Relaxed structures: Cmcm VB(010) on Fm-3m Ni(111)

3 cells of VB(010) on 5 of Ni(111), with [101] along [1-21]; the film is strained by +0.8% and −3.8% in the plane and +0.7% along its normal. The learned potential PET-MAD placed the film on the substrate, for up to three pairs of terminations. DFT then relaxed up to 6 Å on each side of the interface, with the rest of the substrate held and the rest of the film rigid, and the same atoms of each slab alone.

The interface (18 B, 30 Ni and 18 V atoms), relaxed in r2SCAN+rVV10:
66
Lattice="0 4.2486 0 -6.1324 -2.1243 0 0 0 35.84" pbc="T T F"
Ni -4.906 -1.416 6.783
Ni -3.679 0.708 6.783
Ni -1.226 0.708 6.783
Ni -2.453 2.832 6.783
Ni 0 2.832 6.783
Ni -3.679 -0.708 8.786
Ni -4.906 1.416 8.786
Ni -2.453 1.416 8.786
Ni 0 1.416 8.786
Ni -1.226 3.541 8.786
Ni -4.906 0 10.789
Ni -2.453 0 10.789
Ni 0 0 10.789
Ni -3.679 2.124 10.789
Ni -1.226 2.124 10.789
Ni -4.904 -1.414 12.783
Ni -3.68 0.71 12.783
Ni -1.226 0.715 12.784
Ni -2.45 2.833 12.774
Ni -0.001 2.834 12.774
Ni -6.128 -0.698 14.774
Ni -3.666 -0.705 14.771
Ni -4.92 1.422 14.769
Ni -2.465 1.425 14.775
Ni -1.228 3.559 14.757
Ni -1.236 2.122 16.733
Ni -4.857 -0.013 16.775
Ni -2.418 -0.001 16.834
Ni -0.03 -0.001 16.831
Ni -3.739 2.113 16.792
B -5.271 -1.111 18.349
B -1.197 3.276 18.311
B -3.247 1.028 18.358
V -3.239 -1.068 18.985
V -5.282 1.053 18.98
V -1.193 1.081 18.97
V -5.282 -1.06 20.593
V -3.238 1.065 20.596
V -1.194 3.188 20.585
B -3.238 -1.06 21.281
B -5.284 1.062 21.279
B -1.193 1.069 21.277
B -4.263 0.003 22.296
B -0.173 0.003 22.292
B -2.214 2.129 22.296
V -2.217 0.004 22.986
V -4.26 2.127 22.988
V -0.173 2.128 22.991
V -4.261 0.004 24.613
V -0.172 0.004 24.613
V -2.217 2.128 24.613
B -2.216 0.003 25.305
B -4.26 2.128 25.305
B -0.172 2.128 25.305
B -5.282 -1.06 26.325
B -3.238 1.065 26.325
B -1.194 3.189 26.325
V -3.238 -1.06 26.971
V -5.282 1.064 26.971
V -1.194 1.064 26.971
V -5.28 -1.058 28.716
V -3.236 1.066 28.716
V -1.192 3.191 28.716
B -3.236 -1.06 29.092
B -5.28 1.065 29.092
B -1.191 1.065 29.092

The strained slab of Cmcm VB(010) alone (18 B and 18 V atoms), relaxed in r2SCAN+rVV10:
36
Lattice="0 4.2486 0 -6.1324 -2.1243 0 0 0 24" pbc="T T F"
B -5.283 -1.055 6.63
B -3.239 1.069 6.63
B -1.194 3.194 6.63
V -3.239 -1.055 7.086
V -5.283 1.07 7.086
V -1.195 1.07 7.086
V -5.283 -1.055 8.822
V -3.239 1.069 8.822
V -1.195 3.194 8.822
B -3.239 -1.055 9.462
B -5.283 1.069 9.462
B -1.195 1.069 9.462
B -4.261 0.007 10.494
B -0.173 0.007 10.494
B -2.217 2.132 10.494
V -2.217 0.007 11.188
V -4.261 2.132 11.188
V -0.173 2.132 11.188
V -4.262 0.008 12.815
V -0.173 0.007 12.815
V -2.218 2.132 12.815
B -2.217 0.007 13.506
B -4.261 2.131 13.506
B -0.173 2.131 13.506
B -5.283 -1.056 14.526
B -3.239 1.069 14.526
B -1.195 3.193 14.526
V -3.239 -1.056 15.172
V -5.283 1.068 15.172
V -1.195 1.068 15.172
V -5.281 -1.054 16.917
V -3.237 1.07 16.917
V -1.193 3.195 16.917
B -3.236 -1.056 17.293
B -5.281 1.069 17.293
B -1.192 1.069 17.293

The interface (18 B, 30 Ni and 18 V atoms), relaxed in r2SCAN+rVV10:
66
Lattice="0 4.2486 0 -6.1324 -2.1243 0 0 0 35.84" pbc="T T F"
Ni -4.906 -1.416 6.738
Ni -3.679 0.708 6.738
Ni -1.226 0.708 6.738
Ni -2.453 2.832 6.738
Ni 0 2.832 6.738
Ni -3.679 -0.708 8.741
Ni -4.906 1.416 8.741
Ni -2.453 1.416 8.741
Ni 0 1.416 8.741
Ni -1.226 3.541 8.741
Ni -4.906 0 10.743
Ni -2.453 0 10.743
Ni 0 0 10.743
Ni -3.679 2.124 10.743
Ni -1.226 2.124 10.743
Ni -4.91 -1.415 12.736
Ni -3.682 0.708 12.745
Ni -1.228 0.713 12.731
Ni -2.451 2.832 12.74
Ni -0.001 2.838 12.731
Ni -3.683 -0.726 14.727
Ni -4.912 1.423 14.74
Ni -2.451 1.414 14.732
Ni -0.003 1.431 14.716
Ni -1.223 3.556 14.721
Ni -4.915 -0.017 16.734
Ni -2.464 -0.046 16.736
Ni -1.205 2.163 16.731
Ni -0.025 0.054 16.757
Ni -3.673 2.042 16.786
V -3.827 -1.013 18.771
V -5.867 1.046 18.769
V -1.783 1.072 18.761
B -5.874 -1.057 19.528
B -3.822 1.093 19.527
B -1.782 3.201 19.529
B -2.8 0.025 20.478
B -4.848 2.142 20.466
B -0.764 2.132 20.476
V -4.849 0.018 21.184
V -0.758 0.012 21.184
V -2.806 2.146 21.184
V -2.805 0.018 22.828
V -4.849 2.142 22.827
V -0.76 2.141 22.828
B -4.849 0.018 23.522
B -0.76 0.018 23.522
B -2.804 2.142 23.522
B -3.826 -1.044 24.521
B -5.871 1.08 24.521
B -1.782 1.08 24.521
V -5.87 -1.044 25.208
V -3.826 1.08 25.208
V -1.782 3.205 25.208
V -3.825 -1.045 26.833
V -5.869 1.079 26.833
V -1.781 1.079 26.833
B -5.869 -1.045 27.543
B -3.825 1.079 27.543
B -1.781 3.204 27.543
B -2.803 0.016 28.537
B -4.847 2.14 28.537
B -0.759 2.14 28.537
V -4.847 0.018 29.142
V -0.759 0.018 29.142
V -2.803 2.142 29.142

The strained slab of Cmcm VB(010) alone (18 B and 18 V atoms), relaxed in r2SCAN+rVV10:
36
Lattice="0 4.2486 0 -6.1324 -2.1243 0 0 0 24" pbc="T T F"
V -3.825 -1.041 6.823
V -5.869 1.083 6.823
V -1.78 1.083 6.823
B -5.869 -1.041 7.472
B -3.824 1.083 7.472
B -1.78 3.207 7.472
B -2.802 0.021 8.45
B -4.846 2.145 8.451
B -0.758 2.145 8.45
V -4.847 0.021 9.16
V -0.758 0.021 9.16
V -2.802 2.145 9.16
V -2.803 0.021 10.811
V -4.847 2.145 10.811
V -0.758 2.145 10.811
B -4.847 0.021 11.502
B -0.759 0.021 11.502
B -2.803 2.145 11.502
B -3.825 -1.041 12.5
B -5.869 1.083 12.5
B -1.781 1.083 12.5
V -5.869 -1.041 13.188
V -3.824 1.084 13.188
V -1.78 3.208 13.188
V -3.823 -1.042 14.813
V -5.867 1.083 14.813
V -1.779 1.083 14.813
B -5.867 -1.042 15.523
B -3.823 1.083 15.523
B -1.779 3.207 15.523
B -2.801 0.019 16.516
B -4.845 2.143 16.516
B -0.757 2.143 16.516
V -4.845 0.021 17.121
V -0.757 0.021 17.121
V -2.801 2.146 17.121
